Relaxed structures from a DFT study of the aqueous equilibrium [Cr(OH)(H2O)5]²⁺ ⇌ [Cr(OH)2(H2O)4]⁺ + H⁺

They can include metastable forms and fragments. Learned potentials proposed many of the starting structures.

A dissolved species (1 Cr, 11 H and 6 O atoms, charge +2, quartet), relaxed in B3LYP-D4 in a continuum of water:
18
pbc="F F F"
Cr -0.046 0.15 -0.083
O -1.12 -0.113 1.61
O 0.749 -1.752 0.164
O 1.572 0.846 0.92
O -1.574 -0.712 -1.09
O 0.949 0.239 -1.845
O -0.649 1.889 -0.27
H 1.347 -1.912 0.914
H -1.435 1.979 -0.831
H -2.468 -0.562 -0.735
H -0.785 -0.758 2.258
H 1.568 1.804 1.094
H 1.748 -0.31 -1.931
H -1.346 0.693 2.105
H 0.123 -2.496 0.151
H -1.621 -0.532 -2.045
H 1.188 1.132 -2.15
H 1.797 0.416 1.764

A dissolved species (1 Cr, 11 H and 6 O atoms, charge +2, quartet), relaxed in B3LYP-D4 in a continuum of water:
18
pbc="F F F"
Cr 0.112 0.04 -0.125
O -0.539 -0.467 1.781
O 0.396 -1.931 -0.503
O 0.824 0.529 -1.761
O -1.793 -0.134 -0.779
O 1.973 0.142 0.676
O -0.314 1.958 0.352
H -1.961 -0.798 -1.471
H 0.171 0.594 -2.476
H -1.484 -0.675 1.879
H 2.057 0.553 1.554
H 0.199 2.638 -0.119
H -0.266 -2.557 -0.162
H 0.555 -2.169 -1.432
H -0.056 -1.167 2.253
H 2.648 0.559 0.112
H -2.222 0.688 -1.074
H -0.3 2.197 1.295

A dissolved species (1 Cr, 11 H and 6 O atoms, charge +2, quartet), relaxed in B3LYP-D4 in a continuum of water:
18
pbc="F F F"
Cr -0.186 -0.03 0.125
O -1.142 0.693 -1.507
O 0.107 1.843 0.837
O 1.563 0.124 -0.978
O 0.876 -0.705 1.712
O -1.813 -0.165 0.998
O -0.294 -1.944 -0.516
H -0.994 0.227 -2.349
H -2.107 0.785 -1.412
H 0.586 2.469 0.267
H -0.692 2.303 1.15
H 1.642 0.858 -1.611
H 2.402 0.094 -0.487
H 1.354 -1.545 1.599
H 1.496 -0.082 2.13
H -1.735 -0.419 1.931
H -1.182 -2.343 -0.521
H 0.12 -2.162 -1.369

A dissolved species (1 Cr, 11 H and 6 O atoms, charge +2, quartet), relaxed in B3LYP-D4 in a continuum of water:
18
pbc="F F F"
Cr 0.18 0.068 -0.157
O -0.027 -1.37 -1.557
O 1.962 0.324 -0.592
O 0.547 -1.329 1.255
O -1.843 -0.196 0.254
O 0.24 1.534 1.229
O -0.353 1.445 -1.556
H 2.577 -0.17 -0.027
H 1.001 -2.137 0.956
H -0.362 1.473 1.991
H -2.434 0.565 0.127
H -0.693 -2.064 -1.406
H -0.602 2.324 -1.221
H 1.022 -1.027 2.05
H -2.076 -0.583 1.115
H 0.789 -1.814 -1.847
H -1.044 1.186 -2.191
H 1.117 1.771 1.576

A dissolved species with 12 outer waters (1 Cr, 35 H and 18 O atoms, charge +2, quartet), relaxed in B3LYP-D4 in a continuum of water:
54
pbc="F F F"
Cr -0.193 0.262 0.163
O -0.83 -0.93 1.683
O 0.336 -1.37 -0.878
O 0.453 1.379 -1.271
O -2.063 0.16 -0.595
O 1.632 0.269 0.97
O -0.803 1.868 1.216
H -2.143 -0.561 -1.277
H 0.07 1.122 -2.134
H -1.378 -0.522 2.413
H 1.834 0.302 1.943
H -0.714 2.727 0.738
H 0.906 -2.07 -0.455
H -0.336 -1.759 -1.488
H -0.146 -1.499 2.125
H 2.361 0.661 0.434
H -2.354 0.994 -1.058
H -0.466 1.972 2.15
O -1.738 -1.638 -2.539
H -1.555 -0.919 -3.185
H -2.35 -2.285 -2.965
O -1.088 0.791 -3.671
H -0.912 1.112 -4.567
H -1.739 1.416 -3.284
O 1.137 -2.41 2.787
H 0.922 -3.217 3.278
H 1.584 -2.698 1.952
O -3.435 -3.496 -3.624
H -3.093 -3.901 -4.438
H -4.298 -3.132 -3.879
O -0.033 1.877 3.762
H 0.177 2.673 4.273
H 0.747 1.275 3.833
O 4.162 -1.414 -0.619
H 4.574 -1.77 -1.421
H 3.808 -0.534 -0.88
O 1.98 0.04 3.595
H 2.865 0.089 3.986
H 1.756 -0.919 3.513
O -2.168 0.136 3.734
H -2.987 0.587 3.476
H -1.52 0.857 3.902
O -2.654 2.382 -1.985
H -2.061 3.069 -1.599
H -3.543 2.767 -2.018
O 2.122 -2.94 0.301
H 2.25 -3.856 0.013
H 2.916 -2.434 -0.025
O 3.077 1.103 -1.129
H 3.556 1.943 -1.195
H 2.117 1.294 -1.35
O -0.604 3.711 -0.748
H -0.058 2.926 -1.061
H -0.078 4.509 -0.901

A dissolved species with 12 outer waters (1 Cr, 35 H and 18 O atoms, charge +2, quartet), relaxed in B3LYP-D4 in a continuum of water:
54
pbc="F F F"
Cr -0.218 -0.206 0.288
O -1.263 -1.167 1.777
O -0.109 -1.958 -0.666
O 0.782 0.697 -1.078
O -1.98 0.225 -0.609
O 1.471 -0.682 1.261
O -0.401 1.513 1.345
H -2.046 -0.132 -1.539
H 0.232 1.104 -1.778
H -2.211 -0.874 1.848
H 1.985 0.077 1.646
H 0.208 2.208 0.996
H -0.69 -2.694 -0.337
H -0.012 -2.027 -1.653
H -0.873 -1.173 2.703
H 2.126 -1.225 0.727
H -2.118 1.217 -0.703
H -0.189 1.459 2.316
O -1.969 -0.505 -3.19
H -2.737 -0.846 -3.672
H -1.223 -1.126 -3.363
O 1.689 2.826 0.195
H 1.48 2.079 -0.44
H 1.789 3.633 -0.329
O 0.565 1.429 3.856
H 1.476 1.529 3.491
H 0.431 2.162 4.476
O -0.756 1.953 -3.164
H -1.248 1.133 -3.397
H -0.414 2.315 -3.995
O -3.812 -0.398 1.458
H -3.465 -0.09 0.596
H -4.099 0.407 1.916
O 2.766 1.465 2.272
H 2.577 2.104 1.543
H 3.725 1.464 2.407
O 0.294 -2.029 -3.316
H 0.447 -2.895 -3.722
H 1.18 -1.592 -3.227
O -0.286 -1.128 4.225
H 0.105 -0.221 4.227
H 0.463 -1.732 4.34
O 2.488 -0.718 -2.471
H 1.881 -0.111 -1.94
H 3.09 -0.144 -2.967
O -1.615 -3.723 0.65
H -2.524 -3.85 0.335
H -1.665 -2.972 1.277
O -2.254 2.819 -1.061
H -1.72 3.332 -0.435
H -1.699 2.744 -1.874
O 3.172 -2.085 -0.21
H 3.078 -1.63 -1.084
H 4.097 -1.959 0.05

A dissolved species with 12 outer waters (1 Cr, 35 H and 18 O atoms, charge +2, quartet), relaxed in B3LYP-D4 in a continuum of water:
54
pbc="F F F"
Cr 0.012 0.007 -0.011
O -0.341 -0.841 1.808
O 0.856 -1.758 -0.595
O 0.401 0.798 -1.719
O -1.799 -0.635 -0.631
O 1.826 0.602 0.656
O -0.85 1.675 0.68
H -1.766 -1.262 -1.406
H -0.325 1.351 -2.071
H -1.085 -1.493 1.821
H 1.929 0.798 1.628
H -0.576 2.524 0.24
H 0.266 -2.566 -0.443
H 1.044 -1.758 -1.568
H 0.414 -1.237 2.321
H 2.178 1.376 0.153
H -2.445 0.096 -0.887
H -0.731 1.827 1.666
O 2.25 2.576 -1.145
H 1.622 1.92 -1.573
H 2.999 2.692 -1.748
O -3.471 1.24 -1.393
H -3.874 1.712 -0.649
H -2.854 1.89 -1.814
O 3.051 -2.604 0.944
H 3.845 -2.086 0.742
H 2.361 -2.265 0.33
O -0.755 -3.826 -0.396
H -1.189 -3.577 -1.239
H -1.401 -3.562 0.293
O -0.038 3.932 -0.563
H 0.9 3.7 -0.762
H -0.03 4.787 -0.107
O -1.541 2.765 -2.528
H -1.622 3.227 -3.375
H -1.074 3.381 -1.918
O 0.856 -1.285 -3.248
H 0.732 -0.374 -2.846
H 1.563 -1.224 -3.906
O 2.022 0.907 3.306
H 2.827 1.273 3.704
H 2.039 -0.067 3.472
O -1.584 -2.385 -2.664
H -0.755 -2.077 -3.098
H -2.259 -2.427 -3.358
O -0.426 2.154 3.244
H 0.441 1.708 3.398
H -1.052 1.71 3.836
O -2.444 -2.474 1.386
H -3.24 -2.609 1.924
H -2.681 -1.832 0.688
O 1.773 -1.778 3.165
H 1.67 -2.481 3.824
H 2.333 -2.147 2.431
